Relaxed structures: P63/mmc RhTe(10-10) on Fm-3m SrS(100)

5 cells of RhTe(10-10) on 6 of SrS(100), with [2-423] along [01-3]; the film is strained by +0.4% and −4.9% in the plane and +3.0% along its normal. The learned potential PET-MAD placed the film on the substrate, for up to three pairs of terminations. DFT then relaxed up to 6 Å on each side of the interface, with the rest of the substrate held and the rest of the film rigid, and the same atoms of each slab alone.

The interface (40 Rh, 36 S, 36 Sr and 40 Te atoms), relaxed in r2SCAN+rVV10:
152
Lattice="4.2603 8.5205 0 -8.5205 8.5205 0 0 0 44.8" pbc="T T F"
Sr -2.126 2.133 6.74
S -4.257 4.264 6.694
S 0.004 4.264 6.694
Sr -6.387 6.393 6.74
Sr -2.126 6.393 6.74
Sr 2.134 6.393 6.74
S -8.517 8.524 6.694
S -4.257 8.524 6.694
S 0.004 8.524 6.694
Sr -6.387 10.653 6.74
Sr -2.126 10.653 6.74
S -4.257 12.784 6.694
S -2.127 2.134 9.697
Sr -4.255 4.264 9.682
Sr 0.005 4.264 9.682
S -6.387 6.395 9.697
S -2.127 6.395 9.697
S 2.133 6.395 9.697
Sr -8.516 8.524 9.682
Sr -4.255 8.524 9.682
Sr 0.005 8.524 9.682
S -6.387 10.655 9.697
S -2.127 10.655 9.697
Sr -4.255 12.785 9.682
S 0 0 12.704
Sr -2.13 2.13 12.704
S -4.26 4.26 12.704
S 0 4.26 12.704
Sr -6.39 6.39 12.704
Sr -2.13 6.39 12.704
Sr 2.13 6.39 12.704
S -4.26 8.521 12.704
S 0 8.521 12.704
Sr -6.39 10.651 12.704
Sr -2.13 10.651 12.704
S -4.26 12.781 12.704
Sr 0 0 15.716
S -2.13 2.13 15.716
Sr -4.26 4.26 15.716
Sr 0 4.26 15.716
S -6.39 6.39 15.716
S -2.13 6.39 15.716
S 2.13 6.39 15.716
Sr -4.26 8.521 15.716
Sr 0 8.521 15.716
S -6.39 10.651 15.716
S -2.13 10.651 15.716
Sr -4.26 12.781 15.716
S 0 4.259 18.73
Sr -2.123 6.39 18.743
Sr 2.131 6.389 18.737
S -8.519 8.52 18.727
S -4.256 8.52 18.728
Sr 2.127 10.647 18.739
Sr -6.386 10.654 18.739
Sr -2.129 10.651 18.723
S -0.002 12.78 18.734
Sr -2.136 14.908 18.743
S -0.003 8.522 18.753
S -4.256 12.778 18.753
Sr 0.011 0.021 21.707
Sr -0.008 4.239 21.713
Sr -4.249 4.288 21.711
S -2.121 6.394 21.739
S 2.133 6.391 21.719
Sr -4.269 8.49 21.698
S -2.132 10.648 21.727
S 2.122 10.637 21.722
S -6.383 10.661 21.722
S -2.135 14.904 21.738
Sr 0.017 8.502 21.765
Sr -4.277 12.796 21.768
Te -2.884 3.855 24.982
Te 0.524 5.566 24.974
Te -5.442 8.963 24.987
Te -2.031 10.667 24.958
Te -4.588 15.76 24.978
Rh -0.551 3.46 26.269
Rh -1.805 5.956 26.291
Rh -6.517 6.856 26.292
Rh 1.601 7.665 26.259
Rh -3.11 8.569 26.271
Rh -7.775 9.351 26.272
Rh 0.313 10.279 26.258
Rh -4.375 11.057 26.255
Rh -0.955 12.763 26.269
Rh -5.665 13.666 26.256
Te -4.162 6.406 27.328
Te -0.753 8.127 27.331
Te 2.661 9.804 27.319
Te -6.726 11.527 27.318
Te -3.311 13.207 27.33
Te -1.174 4.701 28.487
Te 2.228 6.405 28.479
Te -7.149 8.111 28.489
Te -3.738 9.815 28.482
Te -0.327 11.52 28.482
Rh -2.239 2.578 29.673
Rh 1.166 4.28 29.681
Rh -3.519 5.123 29.677
Rh -0.109 6.824 29.681
Rh -4.805 7.691 29.679
Rh 3.291 8.531 29.683
Rh -1.392 9.392 29.683
Rh -6.085 10.234 29.675
Rh -2.673 11.941 29.684
Rh -3.954 14.508 29.681
Te 0.098 2.146 30.912
Te -2.458 7.259 30.912
Te 0.95 8.963 30.912
Te -5.014 12.371 30.912
Te -1.606 14.075 30.912
Te -2.885 3.849 31.998
Te 0.523 5.553 31.998
Te -5.441 8.961 31.998
Te -2.033 10.665 31.998
Te -4.589 15.777 31.998
Rh -0.544 3.425 33.252
Rh -1.819 5.978 33.255
Rh -6.508 6.834 33.252
Rh 1.59 7.682 33.255
Rh -3.1 8.538 33.252
Rh -7.783 9.386 33.255
Rh 0.309 10.242 33.252
Rh -4.375 11.091 33.255
Rh -0.967 12.795 33.255
Rh -5.656 13.65 33.252
Te -4.163 6.406 34.439
Te -0.755 8.11 34.439
Te 2.653 9.814 34.439
Te -6.719 11.518 34.439
Te -3.311 13.222 34.439
Te -1.183 4.698 35.619
Te 2.225 6.402 35.619
Te -7.147 8.106 35.619
Te -3.739 9.81 35.619
Te -0.331 11.514 35.619
Rh -2.221 2.519 36.682
Rh 1.187 4.223 36.682
Rh -3.551 5.175 36.681
Rh -0.143 6.879 36.681
Rh -4.777 7.631 36.682
Rh 3.265 8.583 36.681
Rh -1.369 9.335 36.682
Rh -6.107 10.287 36.681
Rh -2.699 11.992 36.681
Rh -3.925 14.448 36.682
Te 0.097 2.143 38.01
Te -2.459 7.255 38.01
Te 0.949 8.96 38.01
Te -5.016 12.368 38.01
Te -1.607 14.072 38.01

The strained slab of P63/mmc RhTe(10-10) alone (40 Rh and 40 Te atoms), relaxed in r2SCAN+rVV10:
80
Lattice="4.2603 8.5205 0 -8.5205 8.5205 0 0 0 26.88" pbc="T T F"
Te -2.883 3.851 6.961
Te 0.525 5.554 6.961
Te -5.44 8.963 6.961
Te -2.031 10.668 6.961
Te -4.587 15.78 6.961
Rh -0.552 3.459 8.261
Rh -1.806 5.946 8.261
Rh -6.516 6.868 8.261
Rh 1.602 7.65 8.261
Rh -3.108 8.572 8.262
Rh -7.771 9.354 8.261
Rh 0.3 10.276 8.262
Rh -4.362 11.059 8.261
Rh -0.954 12.763 8.261
Rh -5.664 13.684 8.261
Te -4.161 6.407 9.309
Te -0.753 8.111 9.309
Te 2.655 9.815 9.309
Te -6.717 11.519 9.309
Te -3.309 13.223 9.309
Te -1.179 4.703 10.472
Te 2.229 6.407 10.472
Te -7.143 8.111 10.472
Te -3.735 9.816 10.472
Te -0.327 11.52 10.472
Rh -2.244 2.579 11.66
Rh 1.164 4.283 11.66
Rh -3.521 5.123 11.663
Rh -0.113 6.827 11.663
Rh -4.8 7.691 11.66
Rh 3.295 8.531 11.663
Rh -1.392 9.395 11.66
Rh -6.078 10.235 11.663
Rh -2.669 11.939 11.663
Rh -3.948 14.508 11.66
Te 0.099 2.147 12.896
Te -2.457 7.26 12.896
Te 0.951 8.964 12.896
Te -5.013 12.372 12.896
Te -1.605 14.076 12.896
Te -2.884 3.849 13.982
Te 0.525 5.554 13.982
Te -5.44 8.962 13.982
Te -2.032 10.666 13.982
Te -4.588 15.778 13.982
Rh -0.542 3.426 15.236
Rh -1.817 5.979 15.239
Rh -6.507 6.835 15.236
Rh 1.591 7.683 15.239
Rh -3.098 8.539 15.236
Rh -7.782 9.387 15.239
Rh 0.31 10.243 15.236
Rh -4.373 11.091 15.239
Rh -0.965 12.796 15.239
Rh -5.655 13.651 15.236
Te -4.162 6.407 16.423
Te -0.753 8.111 16.423
Te 2.655 9.815 16.423
Te -6.718 11.519 16.423
Te -3.31 13.223 16.423
Te -1.182 4.699 17.603
Te 2.227 6.403 17.603
Te -7.146 8.107 17.603
Te -3.738 9.811 17.603
Te -0.329 11.515 17.603
Rh -2.22 2.52 18.666
Rh 1.188 4.224 18.666
Rh -3.55 5.176 18.665
Rh -0.142 6.88 18.665
Rh -4.776 7.632 18.666
Rh 3.267 8.584 18.665
Rh -1.368 9.336 18.666
Rh -6.106 10.288 18.665
Rh -2.698 11.992 18.665
Rh -3.924 14.448 18.666
Te 0.098 2.144 19.994
Te -2.458 7.256 19.994
Te 0.95 8.96 19.994
Te -5.014 12.368 19.994
Te -1.606 14.073 19.994
